Relaxed structures: F-43m CdTe(111)B on R3m MoS2(0001)

4 cells of CdTe(111)B on 9 of MoS2(0001), with [1-10] along [1-210]; the film is strained by +3.3% and +3.3% in the plane and −2.5% along its normal. The learned potential PET-MAD placed the film on the substrate, for up to three pairs of terminations. DFT then relaxed up to 6 Å on each side of the interface, with the rest of the substrate held and the rest of the film rigid, and the same atoms of each slab alone.

The strained slab of F-43m CdTe(111)B alone (24 Cd and 24 Te atoms), relaxed in r2SCAN+rVV10:
48
Lattice="9.5327 0 0 -4.7663 8.2555 0 0 0 33.6" pbc="T T F"
Cd 6.346 1.856 7.124
Te -3.201 7.369 7.821
Te -0.906 3.19 8.065
Te 4.053 3.182 8.058
Te 1.566 7.471 8.068
Cd 1.585 4.605 8.737
Cd 3.771 0.375 9.01
Cd 8.901 0.383 9.012
Cd 6.343 4.829 9.01
Te 1.561 4.617 11.603
Te 3.94 0.487 11.815
Te 8.715 0.486 11.817
Te 6.327 4.621 11.815
Cd 1.563 1.863 12.58
Cd 6.329 1.863 12.58
Cd -0.821 5.991 12.58
Cd 3.946 5.991 12.58
Te 1.564 1.864 15.417
Te 6.33 1.864 15.417
Te -0.819 5.992 15.417
Te 3.947 5.992 15.417
Cd -0.821 3.239 16.255
Cd 3.946 3.239 16.255
Cd -3.204 7.367 16.255
Cd 1.563 7.367 16.255
Te -0.819 3.24 19.092
Te 3.947 3.24 19.092
Te -3.202 7.367 19.092
Te 1.564 7.367 19.092
Cd 3.946 0.487 19.93
Cd 8.712 0.487 19.93
Cd 1.562 4.615 19.93
Cd 6.329 4.615 19.93
Te 3.947 0.488 22.767
Te 8.713 0.488 22.767
Te 1.564 4.616 22.767
Te 6.33 4.616 22.767
Cd 6.332 1.849 23.636
Cd 1.565 1.864 23.572
Cd -0.806 5.999 23.63
Cd 3.937 5.998 23.629
Te 1.557 1.868 26.433
Te 6.323 1.661 26.471
Cd -1.003 3.345 26.467
Cd 4.117 3.347 26.469
Te -0.643 6.099 26.465
Te 3.757 6.098 26.463
Cd -3.212 7.159 26.464

The interface (24 Cd, 36 Mo, 72 S and 24 Te atoms), relaxed in r2SCAN+rVV10:
156
Lattice="9.5327 0 0 -4.7663 8.2555 0 0 0 60.48" pbc="T T F"
S 1.587 0.926 6.922
S 4.764 0.926 6.922
S 7.942 0.926 6.922
S -0.002 3.678 6.922
S 3.175 3.678 6.922
S 6.353 3.678 6.922
S -1.591 6.43 6.922
S 1.587 6.43 6.922
S 4.764 6.43 6.922
Mo -0.002 0.009 8.476
Mo 3.175 0.009 8.476
Mo 6.353 0.009 8.476
Mo -1.591 2.76 8.476
Mo 1.586 2.76 8.476
Mo 4.764 2.76 8.476
Mo -3.18 5.512 8.476
Mo -0.002 5.512 8.476
Mo 3.175 5.512 8.476
S 1.587 0.927 10.03
S 4.764 0.927 10.03
S 7.942 0.927 10.03
S -0.002 3.679 10.03
S 3.176 3.679 10.03
S 6.353 3.679 10.03
S -1.591 6.431 10.03
S 1.587 6.431 10.03
S 4.764 6.431 10.03
S 0 0 13.065
S 3.178 0 13.065
S 6.355 0 13.065
S -1.589 2.752 13.065
S 1.589 2.752 13.065
S 4.766 2.752 13.065
S -3.178 5.504 13.065
S 0 5.504 13.065
S 3.178 5.504 13.065
Mo 0 1.835 14.619
Mo 3.178 1.835 14.619
Mo 6.355 1.835 14.619
Mo -1.589 4.586 14.619
Mo 1.589 4.586 14.619
Mo 4.766 4.586 14.619
Mo -3.178 7.338 14.619
Mo 0 7.338 14.619
Mo 3.178 7.338 14.619
S 0 0 16.174
S 3.178 0 16.174
S 6.355 0 16.174
S -1.589 2.752 16.174
S 1.589 2.752 16.174
S 4.766 2.752 16.174
S -3.178 5.504 16.174
S 0 5.504 16.174
S 3.178 5.504 16.174
S 0 1.835 19.267
S 3.178 1.835 19.267
S 6.355 1.835 19.267
S -1.589 4.586 19.267
S 1.589 4.586 19.267
S 4.766 4.586 19.267
S -3.178 7.338 19.267
S 0 7.338 19.267
S 3.178 7.338 19.267
Mo 1.589 0.917 20.822
Mo 4.766 0.917 20.822
Mo 7.944 0.917 20.822
Mo 0 3.669 20.822
Mo 3.178 3.669 20.822
Mo 6.355 3.669 20.822
Mo -1.589 6.421 20.822
Mo 1.589 6.421 20.822
Mo 4.766 6.421 20.822
S 0 1.835 22.377
S 3.178 1.835 22.377
S 6.355 1.835 22.377
S -1.589 4.586 22.377
S 1.589 4.586 22.377
S 4.766 4.586 22.377
S -3.178 7.338 22.377
S 0 7.338 22.377
S 3.178 7.338 22.377
S 1.587 0.902 25.424
S 4.771 0.902 25.423
S 7.945 0.909 25.438
S -0.006 3.661 25.424
S 3.179 3.661 25.411
S 6.364 3.661 25.424
S -1.587 6.413 25.427
S 1.586 6.419 25.424
S 4.771 6.419 25.424
Mo 1.592 2.744 26.964
Mo 4.766 2.744 26.964
Mo 7.945 2.744 26.988
Mo 0.002 5.495 26.978
Mo 3.179 5.494 26.965
Mo 6.356 5.495 26.978
Mo -1.587 8.248 26.978
Mo 1.589 8.247 26.988
Mo 4.769 8.247 26.989
S 1.596 0.92 28.527
S 4.762 0.92 28.527
S 0.014 3.66 28.527
S 3.179 3.661 28.524
S 6.344 3.66 28.526
S -1.587 6.413 28.54
S 1.596 6.402 28.527
S 4.761 6.402 28.527
S 7.945 0.909 28.552
Te -1.605 3.733 31.882
Te -3.931 7.762 31.887
Te 0.723 7.763 31.881
Cd 0.212 1.966 33.005
Cd 6.109 1.966 33.005
Cd -1.606 6.421 32.964
Cd 3.16 7.068 33.006
Te 5.527 2.297 35.749
Te 3.161 6.395 35.749
Te 0.792 2.295 35.751
Te -1.606 6.416 35.791
Cd 3.157 0.89 36.582
Cd 7.922 0.911 36.601
Cd 0.756 5.051 36.582
Cd 5.561 5.052 36.583
Te 3.169 0.904 39.419
Te 7.935 0.904 39.419
Te 0.786 5.032 39.419
Te 5.552 5.032 39.419
Cd -1.598 3.654 40.258
Cd 3.169 3.654 40.258
Cd -3.981 7.782 40.258
Cd 0.785 7.782 40.258
Te -1.598 3.656 43.094
Te 3.169 3.656 43.094
Te -3.981 7.783 43.094
Te 0.786 7.783 43.094
Cd 0.785 2.278 43.933
Cd 5.552 2.278 43.933
Cd -1.598 6.406 43.933
Cd 3.169 6.406 43.933
Te 0.786 2.28 46.77
Te 5.552 2.28 46.77
Te -1.598 6.407 46.77
Te 3.169 6.407 46.77
Cd 3.169 0.902 47.608
Cd 7.935 0.902 47.608
Cd 0.785 5.03 47.608
Cd 5.552 5.03 47.608
Te 3.46 0.728 50.304
Te 8.111 0.936 50.464
Te 0.826 4.862 50.467
Cd 1.068 7.622 50.5
Cd -1.796 3.751 50.743
Te 5.323 5.15 50.706
Cd 3.022 3.234 51.654
Cd -3.679 8.049 51.655
Te 1.536 1.806 53.566

The strained slab of F-43m CdTe(111)B alone (24 Cd and 24 Te atoms), relaxed in r2SCAN+rVV10:
48
Lattice="9.5327 0 0 -4.7663 8.2555 0 0 0 35.84" pbc="T T F"
Te -1.584 3.721 7.065
Te -3.947 7.729 7.065
Te 0.71 7.779 7.066
Cd 0.202 1.926 8.209
Cd 6.136 1.966 8.216
Cd -1.608 6.412 8.168
Cd 3.137 7.085 8.213
Te 0.788 2.288 10.954
Te 5.528 2.288 10.958
Te -1.607 6.408 10.997
Te 3.158 6.39 10.953
Cd 3.153 0.883 11.794
Cd 7.922 0.904 11.816
Cd 0.754 5.045 11.795
Cd 5.56 5.045 11.795
Te 3.165 0.9 14.634
Te 7.932 0.9 14.634
Te 0.782 5.028 14.634
Te 5.548 5.028 14.634
Cd -1.601 3.651 15.473
Cd 3.165 3.651 15.473
Cd -3.985 7.779 15.473
Cd 0.782 7.779 15.473
Te -1.601 3.652 18.309
Te 3.165 3.652 18.309
Te -3.984 7.78 18.309
Te 0.782 7.78 18.309
Cd 0.782 2.275 19.148
Cd 5.548 2.275 19.148
Cd -1.601 6.403 19.148
Cd 3.165 6.403 19.148
Te 0.782 2.276 21.985
Te 5.548 2.276 21.985
Te -1.601 6.404 21.985
Te 3.165 6.404 21.985
Cd 3.165 0.899 22.823
Cd 7.931 0.899 22.823
Cd 0.782 5.027 22.823
Cd 5.548 5.027 22.823
Te 3.456 0.725 25.519
Te 8.107 0.932 25.679
Te 0.822 4.859 25.682
Cd 1.064 7.618 25.715
Te 5.319 5.147 25.921
Cd -1.799 3.748 25.959
Cd 3.018 3.23 26.87
Cd -3.683 8.046 26.87
Te 1.532 1.803 28.781
